Relaxed structures from a DFT study of interstitial Au in Al2O3 (R-3c)

They can include metastable forms and reference structures, such as a clean host or a free molecule. Learned potentials proposed many of the starting structures, and made any amorphous part.

A periodic cell (Al76AuO114, charge +1), relaxed in HSE06:
191
Lattice="4.7596 10.9917 -4.3321 7.1393 -9.6178 -4.3321 -11.8989 -1.374 -4.3321" pbc="T T T"
Al 0.003 -0.004 -11.072
Al 4.762 0 -10.839
Al 0.004 -2.748 -10.599
Al -2.352 1.381 -10.603
Al 2.365 1.428 -10.551
O -3.1 -5.388 -9.767
O -0.915 -4.118 -9.76
O -3.093 -2.872 -9.767
O 1.653 -2.86 -9.766
O -0.712 -1.259 -9.76
O -3.253 0.002 -9.767
O 1.489 0.001 -9.774
O -0.709 1.268 -9.76
O -3.085 2.868 -9.768
O -3.112 5.362 -9.762
O 4.052 -1.285 -9.722
O 6.23 0.012 -9.721
O 4.016 1.259 -9.709
O 1.641 2.882 -9.731
O -0.916 4.137 -9.747
Al -4.752 -5.5 -8.931
Al 0.003 -5.465 -8.902
Al -2.353 -1.395 -8.919
Al 2.372 -1.393 -8.911
Al 7.165 -1.38 -8.917
Al -4.736 2.778 -8.916
Al 0 2.763 -8.905
Al 4.762 2.765 -8.895
Al -2.378 6.792 -8.929
Al -4.61 0.08 -8.454
Al -4.774 -8.228 -8.432
Al -2.385 -4.131 -8.433
Al 2.376 -4.137 -8.428
Al 0.003 0.008 -8.432
Al 9.533 0.002 -8.435
Al -2.366 4.114 -8.431
Al 2.381 4.127 -8.418
Al -4.792 8.183 -8.412
Al 4.767 -0.005 -8.339
O -6.27 -2.809 -7.856
O -1.677 8.274 -7.671
O -3.818 -9.621 -7.573
O -6.401 -8.364 -7.588
O -4.029 -6.765 -7.591
O -6.212 -5.541 -7.602
O -1.458 -5.493 -7.587
O 3.297 -5.508 -7.581
O -4.021 -4.254 -7.596
O 5.486 -4.254 -7.619
O 0.725 -4.233 -7.586
O 3.095 -2.658 -7.615
O -1.651 -2.644 -7.605
O 7.888 -2.641 -7.617
O -3.819 -1.372 -7.602
O 0.914 -1.39 -7.616
O 5.689 -1.382 -7.579
O 10.448 -1.373 -7.592
O -1.637 -0.11 -7.594
O 3.103 -0.129 -7.596
O 7.89 -0.122 -7.61
O 0.732 1.505 -7.618
O 5.505 1.484 -7.58
O 10.264 1.485 -7.589
O -3.908 1.591 -7.62
O 3.31 2.748 -7.59
O 8.082 2.742 -7.605
O -1.426 2.773 -7.584
O -6.167 2.875 -7.577
O 0.739 4.025 -7.578
O 5.495 4.001 -7.597
O -3.998 4.053 -7.585
O -6.409 5.631 -7.596
O -1.643 5.645 -7.593
O 3.106 5.607 -7.586
O -3.824 6.857 -7.554
O 0.913 6.872 -7.596
O -6.41 8.133 -7.581
O -3.912 9.672 -7.623
O -1.675 -8.34 -7.516
O 0.713 -6.738 -7.548
O -5.953 0.35 -7.414
Au -7.445 -0.861 -7.181
Al -0.018 -2.753 -6.754
Al 4.752 -2.797 -6.783
Al 9.54 -2.754 -6.753
Al -4.831 -2.741 -6.815
Al 2.369 1.37 -6.78
Al 7.18 1.377 -6.771
Al 4.76 5.486 -6.757
Al -7.134 -6.886 -6.748
Al 2.375 -6.868 -6.737
Al -2.396 -6.84 -6.726
Al -2.33 1.392 -6.746
Al -7.064 1.57 -6.73
Al -4.772 5.493 -6.738
Al 0.01 5.503 -6.747
Al 2.425 -9.628 -6.255
Al -4.763 -5.484 -6.282
Al -0.005 -5.496 -6.253
Al 4.754 -5.521 -6.263
Al -2.395 -1.379 -6.285
Al 2.321 -1.385 -6.283
Al 7.183 -1.424 -6.293
Al 4.785 2.744 -6.255
Al -9.532 2.752 -6.279
Al -4.703 2.781 -6.255
Al 0.014 2.761 -6.266
Al 7.143 6.835 -6.284
Al 2.383 6.869 -6.274
Al -2.407 6.826 -6.242
O 6.232 -2.823 -5.526
O 3.989 -1.583 -5.525
O 1.554 0.132 -5.541
O 6.498 0.122 -5.497
O 3.854 1.315 -5.487
O 6.463 2.662 -5.459
O -0.738 6.783 -5.45
O 4.047 -9.732 -5.414
O 1.638 -8.159 -5.441
O 6.417 -8.135 -5.414
O -0.928 -6.862 -5.405
O 3.832 -6.889 -5.424
O -3.117 -5.602 -5.423
O 1.648 -5.622 -5.416
O 6.408 -5.62 -5.427
O -5.505 -3.991 -5.437
O -0.739 -4.017 -5.427
O 4.019 -4.05 -5.427
O 1.437 -2.753 -5.423
O -3.307 -2.749 -5.435
O -10.265 -1.501 -5.383
O -0.753 -1.499 -5.439
O -3.098 0.13 -5.441
O -10.451 1.382 -5.423
O -0.92 1.387 -5.428
O -3.085 2.647 -5.403
O 1.669 2.643 -5.43
O -7.877 2.665 -5.414
O -5.482 4.25 -5.411
O -0.722 4.246 -5.427
O 4.049 4.228 -5.423
O -3.302 5.479 -5.41
O 1.459 5.501 -5.426
O 6.221 5.5 -5.436
O 4.031 6.758 -5.431
O 6.399 8.325 -5.414
O 1.657 8.352 -5.435
O 3.83 9.617 -5.415
O -8.081 -2.795 -5.327
O -5.465 -1.46 -5.342
O -5.676 1.487 -5.299
O -7.912 0.148 -5.18
Al 4.859 -0.182 -4.961
Al 4.77 -8.25 -4.579
Al -2.384 -4.127 -4.593
Al 2.361 -4.134 -4.584
Al -7.135 -1.404 -4.635
Al -0.03 -0.021 -4.593
Al -4.708 0.069 -4.605
Al -2.369 4.121 -4.57
Al 2.398 4.134 -4.581
Al 4.738 8.241 -4.581
Al -9.611 0.026 -4.549
Al 2.301 1.371 -4.156
Al 2.39 -6.879 -4.099
Al -0.032 -2.768 -4.107
Al 4.751 -2.837 -4.122
Al -4.682 -2.736 -4.124
Al -2.369 1.387 -4.096
Al 0.008 5.487 -4.106
Al 4.769 5.533 -4.118
Al -7.174 1.445 -4.042
O 2.771 -0.228 -3.486
O 3.11 -5.406 -3.258
O 0.913 -4.137 -3.268
O -1.675 -2.875 -3.266
O -6.297 -0.086 -3.291
O -1.485 0.008 -3.261
O 0.676 1.275 -3.272
O 3.115 2.895 -3.257
O 0.921 4.123 -3.26
O 3.12 5.395 -3.269
O 3.104 -2.904 -3.243
O 0.609 -1.313 -3.225
O -4.02 -1.247 -3.237
O -4.044 1.251 -3.245
O -1.657 2.859 -3.248
Al 2.279 -1.463 -2.393
Al -2.366 -1.38 -2.416
Al -0.011 2.75 -2.416
Al -0.012 0.001 -1.942

A periodic cell (Al76AuO114, charge +2, net moment 1 μB), relaxed in HSE06:
191
Lattice="4.7596 10.9917 -4.3321 7.1393 -9.6178 -4.3321 -11.8989 -1.374 -4.3321" pbc="T T T"
Al 0.007 0.007 -11.053
Al -0.003 -2.731 -10.578
Al -2.326 1.305 -10.58
Al 2.375 1.365 -10.595
O -0.925 -4.117 -9.761
O 1.652 -2.857 -9.755
O 4.029 -1.268 -9.75
O 4.022 1.243 -9.75
O -3.248 2.771 -9.787
O -0.883 4.044 -9.756
O -3.108 -5.378 -9.744
O -3.116 -2.86 -9.744
O -0.744 -1.257 -9.737
O -3.324 -0.008 -9.748
O 1.452 0.007 -9.735
O 6.211 -0.002 -9.738
O -0.728 1.25 -9.733
O 1.678 2.853 -9.737
O -2.837 5.307 -9.676
Al -4.753 -5.503 -8.904
Al -0.026 -5.489 -8.914
Al -2.374 -1.394 -8.894
Al 2.377 -1.367 -8.907
Al 7.135 -1.379 -8.902
Al 0.035 2.719 -8.896
Al 4.732 2.704 -8.941
Al -2.351 6.907 -8.881
Al -4.749 2.696 -8.521
Al -4.748 -8.244 -8.427
Al -2.389 -4.124 -8.418
Al 2.371 -4.096 -8.429
Al -4.742 -0.068 -8.39
Al -0.002 -0.018 -8.411
Al 4.752 -0.019 -8.427
Al 9.5 -0.001 -8.432
Al 2.369 4.12 -8.433
Al -4.797 8.302 -8.417
Al -2.289 4.16 -8.338
O -3.845 -9.605 -7.563
O -6.424 -8.395 -7.577
O -1.648 -8.353 -7.576
O -4.035 -6.762 -7.576
O 0.715 -6.758 -7.623
O -6.214 -5.498 -7.587
O -1.462 -5.501 -7.584
O 3.315 -5.482 -7.631
O -4.033 -4.245 -7.575
O 0.716 -4.231 -7.598
O 5.49 -4.227 -7.579
O -6.4 -2.631 -7.588
O -1.653 -2.641 -7.585
O 3.107 -2.632 -7.585
O 7.87 -2.635 -7.571
O -3.829 -1.402 -7.574
O 0.923 -1.378 -7.586
O 5.685 -1.371 -7.574
O 10.435 -1.374 -7.586
O -6.399 -0.096 -7.596
O -1.657 -0.119 -7.582
O 3.107 -0.109 -7.586
O 7.866 -0.126 -7.582
O 0.726 1.482 -7.581
O 5.477 1.499 -7.577
O 10.21 1.495 -7.574
O -1.47 2.727 -7.583
O 3.328 2.759 -7.584
O 7.935 2.779 -7.567
O 0.729 4 -7.575
O 5.608 4.055 -7.563
O -6.389 5.593 -7.619
O 3.083 5.6 -7.591
O -3.838 6.87 -7.616
O 0.933 6.871 -7.572
O -1.642 8.134 -7.577
O -4.034 9.743 -7.576
O -4.035 1.42 -7.507
O -6.229 2.747 -7.473
O -3.981 4 -7.522
O -1.607 5.627 -7.526
O -6.436 8.154 -7.519
Al 2.383 -6.864 -6.944
Al -7.061 -6.867 -6.76
Al 4.683 5.542 -6.775
Al -2.381 -6.873 -6.743
Al -4.759 -2.767 -6.727
Al -0.001 -2.749 -6.748
Al 4.749 -2.746 -6.743
Al 9.517 -2.744 -6.731
Al -2.358 1.346 -6.707
Al 7.112 1.282 -6.743
Al -7.164 1.352 -6.709
Al 2.364 1.355 -6.74
Al -4.752 5.522 -6.738
Al 0.031 5.5 -6.713
Al -2.387 9.609 -6.742
Al 7.144 4.111 -6.522
Al 2.369 -9.647 -6.282
Al -0.013 -5.48 -6.281
Al 4.777 -5.487 -6.28
Al -7.14 -1.387 -6.255
Al 2.377 -1.379 -6.258
Al 7.137 -1.406 -6.252
Al -9.523 2.758 -6.254
Al 2.37 6.888 -6.256
Al -4.746 -5.505 -6.246
Al -2.375 -1.389 -6.25
Al 0.008 2.749 -6.249
Al 4.679 2.711 -6.246
Al -2.362 6.871 -6.243
Al -4.767 2.746 -6.065
Au 7.154 6.951 -5.987
O 1.604 -8.153 -5.494
O 3.869 -6.941 -5.543
O 1.674 -5.593 -5.516
O 6.425 2.711 -5.452
O 3.994 -9.709 -5.397
O 6.429 -8.125 -5.419
O -0.893 -6.866 -5.4
O -3.102 -5.62 -5.413
O 6.402 -5.611 -5.406
O -5.467 -4.014 -5.404
O -0.749 -4.007 -5.439
O 4.019 -4.038 -5.408
O -8.068 -2.755 -5.425
O -3.299 -2.751 -5.408
O 6.213 -2.758 -5.412
O 1.443 -2.746 -5.433
O -5.486 -1.496 -5.419
O -0.732 -1.482 -5.419
O 4.043 -1.482 -5.44
O -10.231 -1.351 -5.44
O -7.855 0.113 -5.414
O -3.095 0.098 -5.41
O 1.654 0.113 -5.423
O 6.406 0.122 -5.414
O -10.445 1.407 -5.409
O -5.684 1.354 -5.375
O -0.918 1.372 -5.419
O 3.832 1.36 -5.412
O -7.879 2.63 -5.411
O -3.094 2.631 -5.389
O 1.66 2.633 -5.425
O -0.714 4.234 -5.412
O 4.011 4.225 -5.432
O -5.495 4.252 -5.393
O -3.3 5.506 -5.422
O 1.468 5.505 -5.41
O 4.074 6.74 -5.425
O -0.718 6.76 -5.395
O 1.648 8.36 -5.409
O 6.215 8.721 -5.375
O 3.783 9.659 -5.4
O 6.234 5.186 -5.343
Al 4.811 -8.255 -4.618
Al -2.381 -4.122 -4.58
Al -9.515 0.045 -4.577
Al -4.748 -0.031 -4.578
Al 0.007 0.001 -4.574
Al 4.745 -0.013 -4.564
Al -2.358 4.141 -4.58
Al 2.361 4.117 -4.569
Al 2.402 -6.893 -4.501
Al 2.356 -4.093 -4.547
Al 4.71 8.29 -4.549
Al -4.744 -2.755 -4.084
Al -0.017 -2.729 -4.114
Al 4.775 -2.74 -4.112
Al -7.146 1.354 -4.086
Al -2.354 1.37 -4.082
Al 2.372 1.377 -4.086
Al 0.005 5.505 -4.079
Al 4.728 5.472 -4.062
O 3.164 -5.675 -3.365
O 0.849 -4.173 -3.356
O 3.118 -2.783 -3.35
O 0.718 -1.238 -3.273
O -6.219 -0.02 -3.25
O 3.314 0.016 -3.255
O -4.031 1.243 -3.292
O 0.722 1.278 -3.268
O -1.635 2.872 -3.261
O 3.109 2.864 -3.253
O 0.925 4.13 -3.25
O -1.649 -2.86 -3.239
O -4.026 -1.268 -3.243
O -1.459 0.009 -3.24
O 3.102 5.385 -3.248
Al -2.373 -1.365 -2.407
Al 2.364 -1.335 -2.414
Al 0.009 2.754 -2.413
Al 0.018 0.005 -1.924

A periodic cell (Al76AuO114, net moment 1 μB), relaxed in HSE06:
191
Lattice="4.7596 10.9917 -4.3321 7.1393 -9.6178 -4.3321 -11.8989 -1.374 -4.3321" pbc="T T T"
Al -0.001 0.009 -11.057
Al -0.002 -2.738 -10.587
Al -2.355 1.341 -10.594
Al 2.382 1.366 -10.59
O -3.113 -2.858 -9.752
O 1.653 -2.858 -9.763
O 4.032 -1.265 -9.757
O -3.303 -0.012 -9.753
O -3.243 2.791 -9.767
O -0.826 4.022 -9.784
O -3.111 -5.375 -9.746
O -0.931 -4.118 -9.75
O -0.74 -1.258 -9.744
O 1.454 0.011 -9.741
O 6.212 -0.003 -9.741
O -0.734 1.25 -9.739
O 4.028 1.246 -9.745
O 1.7 2.854 -9.729
O -2.7 5.343 -9.711
Al -4.749 -5.491 -8.91
Al -0.027 -5.497 -8.903
Al -2.373 -1.385 -8.906
Al 2.378 -1.368 -8.918
Al 7.131 -1.374 -8.905
Al 0.047 2.718 -8.906
Al 4.74 2.706 -8.92
Al -2.348 6.895 -8.91
Al -4.799 2.602 -8.512
Al -4.747 -8.234 -8.418
Al -2.378 -4.121 -8.418
Al 2.374 -4.098 -8.445
Al -4.763 -0.084 -8.411
Al -0.003 -0.011 -8.421
Al 4.758 -0.006 -8.423
Al 9.499 0.005 -8.429
Al 2.392 4.133 -8.412
Al -2.317 4.153 -8.385
Al -4.797 8.313 -8.434
O -3.843 -9.596 -7.553
O -6.409 -8.37 -7.577
O -1.642 -8.356 -7.564
O -4.011 -6.755 -7.583
O 0.718 -6.766 -7.614
O -6.169 -5.472 -7.622
O -1.456 -5.505 -7.585
O 3.32 -5.486 -7.641
O -4.01 -4.235 -7.574
O 0.722 -4.235 -7.608
O 5.492 -4.228 -7.598
O -6.393 -2.638 -7.594
O -1.647 -2.626 -7.604
O 3.112 -2.625 -7.613
O 7.87 -2.627 -7.579
O -3.828 -1.403 -7.58
O 0.924 -1.369 -7.607
O 5.689 -1.37 -7.592
O 10.425 -1.369 -7.584
O -6.414 -0.122 -7.573
O -1.653 -0.114 -7.583
O 3.108 -0.099 -7.596
O 7.859 -0.1 -7.581
O 0.733 1.483 -7.587
O 5.483 1.514 -7.58
O 10.215 1.505 -7.581
O -1.471 2.73 -7.591
O 3.345 2.768 -7.581
O 0.741 4 -7.57
O -6.439 5.578 -7.576
O 3.099 5.62 -7.584
O -3.837 6.874 -7.607
O 0.929 6.867 -7.573
O -1.64 8.129 -7.584
O -4.031 9.743 -7.568
O -4.034 1.378 -7.489
O 7.967 2.833 -7.545
O -4.001 3.952 -7.511
O 5.657 4.103 -7.524
O -1.615 5.61 -7.515
O -6.436 8.154 -7.52
O -6.241 2.7 -7.368
Al 2.386 -6.856 -6.915
Al -7.046 -6.793 -6.779
Al 0.009 -2.747 -6.769
Al 4.751 -2.746 -6.758
Al -4.761 5.498 -6.771
Al 4.752 5.665 -6.774
Al -2.368 -6.87 -6.731
Al -4.754 -2.765 -6.731
Al 9.512 -2.74 -6.728
Al -7.181 1.321 -6.678
Al -2.363 1.348 -6.71
Al 7.116 1.348 -6.725
Al 2.38 1.369 -6.732
Al 0.017 5.494 -6.718
Al -2.385 9.599 -6.738
Al 7.171 4.527 -6.487
Al 2.372 -9.645 -6.276
Al 0.007 -5.471 -6.264
Al 4.772 -5.485 -6.283
Al -7.15 -1.401 -6.263
Al -2.372 -1.384 -6.26
Al 2.384 -1.377 -6.27
Al 7.138 -1.386 -6.262
Al -0.001 2.743 -6.261
Al -2.374 6.862 -6.26
Al 2.357 6.876 -6.26
Al -4.73 -5.504 -6.244
Al -9.526 2.755 -6.246
Al 4.711 2.765 -6.198
Al -4.786 2.737 -6.06
Au 7.053 6.852 -5.719
O 3.877 -6.96 -5.564
O 1.61 -8.166 -5.473
O 1.696 -5.623 -5.533
O -0.786 -3.987 -5.506
O 4.036 -4.017 -5.459
O 1.444 -2.734 -5.485
O 4.064 -1.458 -5.488
O 3.998 -9.71 -5.396
O 6.433 -8.129 -5.418
O -0.878 -6.859 -5.389
O -3.089 -5.618 -5.408
O 6.405 -5.61 -5.413
O -5.434 -4 -5.406
O -8.061 -2.758 -5.428
O 6.228 -2.751 -5.432
O -3.291 -2.74 -5.41
O -5.487 -1.497 -5.418
O -0.731 -1.466 -5.433
O -10.233 -1.34 -5.417
O -7.857 0.099 -5.396
O -3.093 0.091 -5.402
O 1.657 0.11 -5.427
O 6.408 0.095 -5.414
O -10.449 1.409 -5.4
O -0.922 1.37 -5.423
O 3.831 1.369 -5.408
O -7.896 2.618 -5.382
O -3.1 2.619 -5.385
O 1.629 2.611 -5.417
O 6.427 2.592 -5.393
O -5.498 4.248 -5.38
O -0.722 4.224 -5.416
O 3.881 4.189 -5.419
O -3.306 5.496 -5.432
O 1.437 5.505 -5.404
O 4.014 6.745 -5.41
O -0.73 6.764 -5.4
O 1.639 8.362 -5.414
O 6.221 8.74 -5.377
O 3.784 9.651 -5.402
O -5.683 1.336 -5.341
O 6.002 4.917 -5.192
Al 4.812 -8.248 -4.609
Al -2.369 -4.115 -4.583
Al -9.518 0.046 -4.568
Al -4.746 -0.039 -4.57
Al 0.01 0.004 -4.572
Al 4.743 -0.014 -4.573
Al -2.364 4.134 -4.587
Al 2.314 4.097 -4.566
Al 4.719 8.263 -4.563
Al 2.425 -6.92 -4.463
Al 2.369 -4.079 -4.502
Al -0.02 -2.714 -4.159
Al -4.743 -2.758 -4.091
Al 4.773 -2.733 -4.142
Al -7.139 1.348 -4.069
Al -2.36 1.365 -4.08
Al 2.375 1.358 -4.077
Al -0.004 5.511 -4.087
Al 4.694 5.418 -4.039
O 3.262 -5.6 -3.498
O 0.788 -4.162 -3.535
O 3.139 -2.766 -3.443
O -1.655 -2.85 -3.256
O 0.721 -1.242 -3.282
O 3.308 -0.008 -3.255
O -4.035 1.239 -3.282
O 0.721 1.273 -3.264
O -1.634 2.867 -3.266
O -4.026 -1.271 -3.241
O -6.219 -0.029 -3.237
O -1.457 0.008 -3.24
O 3.088 2.842 -3.222
O 0.908 4.125 -3.248
O 3.078 5.374 -3.222
Al 2.392 -1.454 -2.451
Al -2.366 -1.368 -2.406
Al 0.002 2.744 -2.406
Al 0.044 -0.011 -1.917

A periodic cell (Al76AuO114, charge +1), relaxed in HSE06:
191
Lattice="4.7596 10.9917 -4.3321 7.1393 -9.6178 -4.3321 -11.8989 -1.374 -4.3321" pbc="T T T"
Al 0.024 -0.002 -11.079
Al 0.035 -2.78 -10.611
Al -2.383 1.373 -10.581
Al 2.383 1.388 -10.597
O -0.808 -4.199 -9.764
O -2.672 -2.871 -9.796
O 1.664 -2.867 -9.758
O -0.605 -1.244 -9.762
O 3.998 -1.247 -9.782
O 6.201 0.011 -9.781
O 4.026 1.275 -9.762
O 1.649 2.866 -9.751
O -0.925 4.117 -9.752
O -3.107 5.382 -9.758
O -3.102 -5.358 -9.749
O -3.314 -0.025 -9.693
O 1.487 0.026 -9.741
O -0.724 1.261 -9.74
O -3.106 2.859 -9.744
Al 7.137 -1.375 -9.094
Al -4.759 -5.523 -8.91
Al 0.047 -5.537 -8.905
Au -4.423 -2.355 -8.896
Al 2.374 -1.38 -8.917
Al -2.154 -1.305 -8.928
Al -4.753 2.797 -8.909
Al 0.002 2.758 -8.905
Al 4.756 2.76 -8.91
Al -2.396 6.859 -8.897
Al 4.711 0.023 -8.464
Al -4.766 -8.254 -8.418
Al -2.27 -4.147 -8.426
Al 2.366 -4.134 -8.432
Al 0.07 0.045 -8.415
Al 9.518 -0.013 -8.422
Al -2.374 4.122 -8.424
Al 2.379 4.123 -8.424
Al -4.759 8.247 -8.432
Al -4.741 0.153 -8.302
O 5.546 -1.47 -7.747
O -3.837 -9.617 -7.581
O -6.417 -8.367 -7.574
O -1.653 -8.353 -7.584
O -4.032 -6.766 -7.583
O 0.736 -6.767 -7.587
O -6.214 -5.494 -7.592
O -1.437 -5.515 -7.574
O 3.297 -5.5 -7.576
O 5.471 -4.255 -7.601
O 0.728 -4.236 -7.57
O 3.058 -2.645 -7.592
O 7.866 -2.65 -7.627
O 0.92 -1.363 -7.575
O 10.47 -1.39 -7.619
O -6.419 -0.116 -7.597
O -1.617 -0.094 -7.583
O 3.1 -0.107 -7.575
O 7.811 -0.147 -7.618
O 0.746 1.511 -7.575
O 5.467 1.515 -7.631
O 10.236 1.463 -7.551
O -6.205 2.749 -7.581
O 8.056 2.73 -7.561
O -1.444 2.757 -7.577
O 3.297 2.761 -7.581
O -4.024 4.029 -7.589
O 0.729 4.017 -7.585
O 5.492 4.013 -7.57
O -6.389 5.603 -7.599
O -1.658 5.602 -7.585
O 3.111 5.607 -7.581
O -3.838 6.869 -7.592
O 0.927 6.863 -7.557
O -6.396 8.131 -7.594
O -1.662 8.123 -7.555
O -4.034 9.74 -7.6
O -3.988 -4.266 -7.528
O -6.449 -2.666 -7.531
O -1.661 -2.597 -7.549
O -3.986 1.563 -7.547
O -3.932 -1.151 -7.207
Al 4.649 -2.826 -6.76
Al 9.559 -2.766 -6.771
Al 7.097 1.374 -6.752
Al -2.398 9.63 -6.76
Al -7.143 -6.871 -6.742
Al -2.378 -6.873 -6.735
Al 2.374 -6.866 -6.729
Al 0.006 -2.743 -6.722
Al -7.145 1.384 -6.735
Al -2.34 1.397 -6.702
Al 2.384 1.392 -6.731
Al -4.748 5.497 -6.746
Al -0.008 5.484 -6.749
Al 4.763 5.498 -6.741
Al 6.891 -1.475 -6.649
Al -4.8 -2.758 -6.502
Al 2.381 -9.594 -6.254
Al -4.754 -5.519 -6.251
Al -0.002 -5.493 -6.255
Al 4.753 -5.523 -6.252
Al 2.351 -1.361 -6.257
Al -9.519 2.747 -6.253
Al 0.009 2.761 -6.253
Al 4.755 2.76 -6.259
Al -2.402 6.871 -6.263
Al 2.396 6.851 -6.261
Al 7.141 6.874 -6.264
Al -7.164 -1.37 -6.241
Al -2.374 -1.351 -6.189
Al -4.739 2.758 -6.246
O 6.096 0.146 -5.697
O 6.134 -2.841 -5.507
O -0.73 6.74 -5.457
O 4.027 -9.738 -5.395
O 1.65 -8.124 -5.41
O 6.409 -8.139 -5.397
O -0.922 -6.866 -5.415
O 3.833 -6.882 -5.4
O -3.107 -5.611 -5.405
O 1.64 -5.616 -5.411
O 6.405 -5.622 -5.41
O -5.487 -4.041 -5.368
O -0.738 -4.004 -5.417
O 3.986 -4.041 -5.423
O -8.07 -2.753 -5.414
O 1.442 -2.744 -5.412
O -10.246 -1.482 -5.42
O -0.727 -1.474 -5.394
O 3.992 -1.512 -5.411
O -7.872 0.116 -5.42
O 1.642 0.125 -5.41
O -10.444 1.379 -5.411
O -5.67 1.364 -5.427
O -0.905 1.387 -5.409
O 3.792 1.414 -5.412
O -7.862 2.622 -5.415
O -3.094 2.65 -5.401
O 6.424 2.638 -5.386
O 1.64 2.654 -5.405
O -5.458 4.223 -5.41
O -0.73 4.234 -5.414
O 4.037 4.238 -5.412
O -3.3 5.501 -5.414
O 1.459 5.491 -5.414
O 6.219 5.505 -5.422
O 4.038 6.754 -5.421
O 1.666 8.35 -5.438
O 6.411 8.357 -5.427
O 3.837 9.621 -5.414
O -3.309 -2.744 -5.349
O -5.552 -1.509 -5.311
O -3.07 0.15 -5.343
Al 4.758 -8.254 -4.561
Al -2.374 -4.13 -4.56
Al 2.349 -4.133 -4.573
Al -9.523 0.003 -4.576
Al -4.756 0.008 -4.555
Al 0.001 0.011 -4.558
Al 4.656 0.025 -4.59
Al -2.385 4.126 -4.569
Al 2.385 4.127 -4.572
Al 4.769 8.245 -4.588
Al 2.38 -6.876 -4.084
Al 4.72 -2.773 -4.1
Al -0.003 -2.741 -4.083
Al -7.142 1.367 -4.091
Al -2.377 1.383 -4.063
Al 2.351 1.401 -4.085
Al -0.008 5.466 -4.111
Al 4.768 5.496 -4.096
Al -4.763 -2.747 -3.986
O 0.917 -4.123 -3.254
O 3.092 -2.866 -3.252
O 3.287 0.012 -3.253
O 3.115 5.376 -3.258
O 3.105 -5.389 -3.247
O -1.646 -2.861 -3.243
O -4.026 -1.254 -3.218
O 0.727 -1.256 -3.245
O -6.218 0.013 -3.245
O -1.449 0.01 -3.23
O -4.033 1.268 -3.229
O 0.722 1.271 -3.238
O -1.65 2.857 -3.232
O 3.104 2.867 -3.243
O 0.921 4.128 -3.238
Al -2.36 -1.367 -2.403
Al 2.369 -1.376 -2.408
Al 0 2.751 -2.396
Al 0.001 0.004 -1.916
